Relaxed crystal structures

FeNi (P4/mmm), relaxed in OFR2:
{"group": "P4/mmm", "cell": {"a": 2.481, "c": 3.535}, "sites": [["Fe", "1a", 0, 0, 0], ["Ni", "1d", 0.5, 0.5, 0.5]]}

Fe5Co2Ni (I4/mmm), relaxed in r2SCAN:
{"group": "I4/mmm", "cell": {"a": 5.689, "c": 5.694}, "sites": [["Fe", "8f", 0.25, 0.25, 0.25], ["Fe", "2b", 0, 0, 0.5], ["Co", "4c", 0, 0.5, 0], ["Ni", "2a", 0, 0, 0]]}

Fe5Co2Ni (P4/mmm), relaxed in r2SCAN:
{"group": "P4/mmm", "cell": {"a": 4.018, "c": 5.685}, "sites": [["Ni", "1a", 0, 0, 0], ["Fe", "1c", 0.5, 0.5, 0], ["Co", "1b", 0, 0, 0.5], ["Co", "1d", 0.5, 0.5, 0.5], ["Fe", "4i", 0, 0.5, 0.2531]]}
